Relaxed surfaces of La5Bi3Au2Sb2 (P-3m1)

Miller indices refer to the conventional cell with roughly a = 4.6 Å, c = 20.3 Å. A slab's termination, or an adsorbate's site, needn't be the most stable one. Unless it was free, the lattice is the bulk crystal's, which may come from another functional.

A (01-14) slab (6 Au, 9 Bi, 15 La and 6 Sb atoms), relaxed in r2SCAN+D4:
36
Lattice="4.6385 0 0 0 25.8727 0 0 0 23.2167" pbc="T T F"
Sb 2.319 14.957 7.951
Bi 2.319 10.221 8.179
La 0 12.554 8.244
Bi 2.319 5.494 8.297
Bi 2.319 0.765 8.412
La 0 7.848 8.387
La 0 3.133 8.498
Au 0 20.3 8.6
La 0 24.287 8.727
Sb 2.319 21.925 8.758
La 2.319 18.339 8.861
Au 0 15.703 9.142
Au 2.319 23.117 11.234
Sb 0 17.371 11.285
Bi 0 12.641 11.486
La 2.319 14.968 11.463
Bi 0 7.947 11.608
La 2.319 10.291 11.552
La 0 20.883 11.608
Bi 0 3.252 11.73
La 2.319 5.602 11.665
La 2.319 0.925 11.754
Sb 0 24.395 11.931
Au 2.319 18.649 11.982
Au 0 0.19 14.075
La 2.319 23.427 14.356
La 0 17.479 14.49
Sb 2.319 19.841 14.459
Au 0 21.466 14.617
La 0 12.76 14.719
La 0 8.046 14.83
Bi 2.319 15.128 14.805
Bi 2.319 10.4 14.92
La 0 3.339 14.973
Bi 2.319 5.673 15.037
Sb 2.319 0.937 15.266

A (01-14) slab with H added as an adsorbate (12 Au, 18 Bi, 1 H, 30 La and 12 Sb atoms), relaxed in r2SCAN+D4 with the first 44 atoms held:
73
Lattice="9.2771 0 0 0 25.8727 0 0 0 23.2167" pbc="T T F"
Sb 2.319 14.957 6.701
Sb 6.958 14.957 6.701
Bi 2.319 10.221 6.929
Bi 6.958 10.221 6.929
Bi 2.319 5.494 7.047
Bi 6.958 5.494 7.047
La 0 12.554 6.994
La 4.639 12.554 6.994
La 0 7.848 7.137
La 4.639 7.848 7.137
Bi 2.319 0.765 7.162
Bi 6.958 0.765 7.162
La 0 3.133 7.248
La 4.639 3.133 7.248
Au 0 20.3 7.35
Au 4.639 20.3 7.35
Sb 2.319 21.925 7.508
Sb 6.958 21.925 7.508
La 0 24.287 7.477
La 4.639 24.287 7.477
La 2.319 18.339 7.611
La 6.958 18.339 7.611
Au 0 15.703 7.892
Au 4.639 15.703 7.892
Sb 0 17.371 10.035
Sb 4.639 17.371 10.035
Au 2.319 23.117 9.984
Au 6.958 23.117 9.984
Bi 0 12.641 10.236
Bi 4.639 12.641 10.236
La 2.319 14.968 10.213
La 6.958 14.968 10.213
La 2.319 10.291 10.302
La 6.958 10.291 10.302
La 2.319 5.602 10.415
La 6.958 5.602 10.415
Bi 0 7.947 10.358
Bi 4.639 7.947 10.358
La 0 20.883 10.358
La 4.639 20.883 10.358
Bi 0 3.252 10.48
Bi 4.639 3.252 10.48
Au 2.319 18.649 10.732
Au 6.958 18.649 10.732
La 2.316 0.927 10.505
La 6.961 0.927 10.505
Sb 0 24.389 10.69
Sb 4.639 24.352 10.731
Au 0 0.187 12.822
Au 4.639 0.209 12.831
La 2.338 23.466 13.142
La 6.939 23.466 13.142
La 0 17.447 13.233
La 4.639 17.524 13.223
Sb 2.259 19.894 13.198
Sb 7.018 19.894 13.198
Au 0 21.59 13.419
La 0 12.77 13.463
La 4.639 12.767 13.464
Au 4.639 21.126 13.512
La 0 8.053 13.578
La 4.639 8.054 13.578
Bi 2.329 15.158 13.562
Bi 6.948 15.158 13.562
La 4.639 3.347 13.723
La 0 3.351 13.721
Bi 2.318 10.415 13.671
Bi 6.959 10.415 13.671
Bi 2.321 5.682 13.786
Bi 6.956 5.682 13.786
Sb 2.312 0.938 14.023
Sb 6.965 0.938 14.023
H 4.639 22.786 14.065

A (01-14) slab with H added as an adsorbate (12 Au, 18 Bi, 1 H, 30 La and 12 Sb atoms), relaxed in r2SCAN+D4 with the first 44 atoms held:
73
Lattice="9.2771 0 0 0 25.8727 0 0 0 23.2167" pbc="T T F"
Sb 2.319 14.957 6.701
Sb 6.958 14.957 6.701
Bi 2.319 10.221 6.929
Bi 6.958 10.221 6.929
Bi 2.319 5.494 7.047
Bi 6.958 5.494 7.047
La 0 12.554 6.994
La 4.639 12.554 6.994
La 0 7.848 7.137
La 4.639 7.848 7.137
Bi 2.319 0.765 7.162
Bi 6.958 0.765 7.162
La 0 3.133 7.248
La 4.639 3.133 7.248
Au 0 20.3 7.35
Au 4.639 20.3 7.35
Sb 2.319 21.925 7.508
Sb 6.958 21.925 7.508
La 0 24.287 7.477
La 4.639 24.287 7.477
La 2.319 18.339 7.611
La 6.958 18.339 7.611
Au 0 15.703 7.892
Au 4.639 15.703 7.892
Sb 0 17.371 10.035
Sb 4.639 17.371 10.035
Au 2.319 23.117 9.984
Au 6.958 23.117 9.984
Bi 0 12.641 10.236
Bi 4.639 12.641 10.236
La 2.319 14.968 10.213
La 6.958 14.968 10.213
La 2.319 10.291 10.302
La 6.958 10.291 10.302
La 2.319 5.602 10.415
La 6.958 5.602 10.415
Bi 0 7.947 10.358
Bi 4.639 7.947 10.358
La 0 20.883 10.358
La 4.639 20.883 10.358
Bi 0 3.252 10.48
Bi 4.639 3.252 10.48
Au 2.319 18.649 10.732
Au 6.958 18.649 10.732
La 2.297 0.914 10.577
La 6.98 0.914 10.577
Sb 0 24.406 10.716
Sb 4.639 24.362 10.722
Au 4.639 0.046 12.919
La 2.224 23.374 13.14
La 7.053 23.374 13.14
La 0 17.433 13.246
La 4.639 17.416 13.246
Sb 2.35 19.771 13.255
Sb 6.927 19.771 13.255
Au 0 21.221 13.292
Au 0 25.726 13.296
Au 4.639 21.414 13.37
La 0 12.735 13.471
La 4.639 12.737 13.471
La 0 8.029 13.588
La 4.639 8.029 13.586
Bi 2.316 15.098 13.555
Bi 6.961 15.098 13.555
La 0 3.287 13.697
La 4.639 3.351 13.718
Bi 2.32 10.392 13.664
Bi 6.957 10.392 13.664
Bi 2.311 5.685 13.778
Bi 6.966 5.685 13.778
Sb 2.349 1.063 13.918
Sb 6.928 1.063 13.918
H 0 24.083 14.062

A (01-14) slab (12 Au, 18 Bi, 30 La and 12 Sb atoms), relaxed in r2SCAN+D4 with the first 44 atoms held:
72
Lattice="9.2771 0 0 0 25.8727 0 0 0 23.2167" pbc="T T F"
Sb 2.319 14.957 6.701
Sb 6.958 14.957 6.701
Bi 2.319 10.221 6.929
Bi 6.958 10.221 6.929
Bi 2.319 5.494 7.047
Bi 6.958 5.494 7.047
La 0 12.554 6.994
La 4.639 12.554 6.994
La 0 7.848 7.137
La 4.639 7.848 7.137
Bi 2.319 0.765 7.162
Bi 6.958 0.765 7.162
La 0 3.133 7.248
La 4.639 3.133 7.248
Au 0 20.3 7.35
Au 4.639 20.3 7.35
Sb 2.319 21.925 7.508
Sb 6.958 21.925 7.508
La 0 24.287 7.477
La 4.639 24.287 7.477
La 2.319 18.339 7.611
La 6.958 18.339 7.611
Au 0 15.703 7.892
Au 4.639 15.703 7.892
Sb 0 17.371 10.035
Sb 4.639 17.371 10.035
Au 2.319 23.117 9.984
Au 6.958 23.117 9.984
Bi 0 12.641 10.236
Bi 4.639 12.641 10.236
La 2.319 14.968 10.213
La 6.958 14.968 10.213
La 2.319 10.291 10.302
La 6.958 10.291 10.302
La 2.319 5.602 10.415
La 6.958 5.602 10.415
Bi 0 7.947 10.358
Bi 4.639 7.947 10.358
La 0 20.883 10.358
La 4.639 20.883 10.358
Bi 0 3.252 10.48
Bi 4.639 3.252 10.48
Au 2.319 18.649 10.732
Au 6.958 18.649 10.732
La 2.319 0.927 10.504
La 6.958 0.927 10.504
Sb 0 24.391 10.685
Sb 4.639 24.391 10.685
Au 0 0.189 12.827
Au 4.639 0.184 12.83
La 2.319 23.426 13.104
La 6.958 23.426 13.104
La 0 17.475 13.24
La 4.639 17.476 13.243
Sb 2.317 19.834 13.218
Sb 6.96 19.834 13.218
Au 0 21.456 13.36
Au 4.639 21.455 13.355
La 0 12.758 13.468
La 4.639 12.758 13.468
La 0 8.044 13.58
La 4.639 8.044 13.579
Bi 2.319 15.126 13.555
Bi 6.958 15.126 13.555
La 0 3.338 13.722
La 4.639 3.337 13.722
Bi 2.319 10.397 13.669
Bi 6.958 10.397 13.669
Bi 2.32 5.669 13.787
Bi 6.957 5.669 13.787
Sb 2.319 0.933 14.02
Sb 6.958 0.933 14.02
